Relaxed crystal structures

LuBi(BO3)2 (R-3), relaxed in r2SCAN+rVV10:
{"group": "R-3", "cell": {"a": 5.019, "c": 16.496}, "sites": [["Lu", "3a", 0, 0, 0], ["Bi", "3b", 0, 0, 0.5], ["B", "6c", 0, 0, 0.2528], ["O", "18f", 0.0217, 0.2846, 0.7474]]}

Bi4B6O15 (C2/c), relaxed in r2SCAN+rVV10:
{"group": "C2/c", "cell": {"a": 11.787, "b": 4.521, "c": 19.317, "beta": 98.08}, "sites": [["Bi", "8f", 0.1295, 0.1963, 0.0937], ["Bi", "8f", 0.1462, 0.2053, 0.3009], ["B", "8f", 0.0671, 0.2724, 0.6968], ["B", "8f", 0.0977, 0.2936, 0.9121], ["B", "8f", 0.1689, 0.2065, 0.4728], ["O", "4e", 0, 0.8523, 0.25], ["O", "8f", 0.0144, 0.1869, 0.6256], ["O", "8f", 0.0767, 0.4121, 0.2002], ["O", "8f", 0.084, 0.4017, 0.4371], ["O", "8f", 0.1275, 0.0957, 0.9719], ["O", "8f", 0.1778, 0.1146, 0.7095], ["O", "8f", 0.1812, 0.2865, 0.8629], ["O", "8f", 0.212, 0.2747, 0.5492]]}

BiSc(BO3)2 (R-3), relaxed in r2SCAN+rVV10:
{"group": "R-3", "cell": {"a": 4.944, "c": 16.024}, "sites": [["Bi", "3a", 0, 0, 0], ["Sc", "3b", 0, 0, 0.5], ["B", "6c", 0, 0, 0.2439], ["O", "18f", 0.0342, 0.2939, 0.2449]]}

BiBO3 (P21/c), relaxed in r2SCAN+rVV10:
{"group": "P2_1/c", "cell": {"a": 6.584, "b": 5.031, "c": 8.232, "beta": 109.59}, "sites": [["Bi", "4e", 0.2378, 0.2468, 0.1248], ["B", "4e", 0.2916, 0.7484, 0.8887], ["O", "4e", 0.1645, 0.6167, 0.4636], ["O", "4e", 0.264, 0.0229, 0.3674], ["O", "4e", 0.4323, 0.617, 0.327]]}

Bi4O3(BO3)2 (P21/c), relaxed in r2SCAN+rVV10:
{"group": "P2_1/c", "cell": {"a": 11.08, "b": 6.578, "c": 11.035, "beta": 91.08}, "sites": [["Bi", "4e", 0.0032, 0.0727, 0.1595], ["Bi", "4e", 0.1568, 0.5591, 0.0195], ["Bi", "4e", 0.3064, 0.0442, 0.9922], ["Bi", "4e", 0.4905, 0.0179, 0.3459], ["B", "4e", 0.2507, 0.233, 0.7662], ["B", "4e", 0.2754, 0.7457, 0.2457], ["O", "4e", 0.0003, 0.6015, 0.8927], ["O", "4e", 0.1169, 0.6018, 0.5043], ["O", "4e", 0.1598, 0.6781, 0.2211], ["O", "4e", 0.1762, 0.2292, 0.8664], ["O", "4e", 0.2122, 0.1839, 0.1583], ["O", "4e", 0.3132, 0.7071, 0.8614], ["O", "4e", 0.353, 0.7385, 0.6486], ["O", "4e", 0.3637, 0.1529, 0.7833], ["O", "4e", 0.4215, 0.156, 0.5143]]}
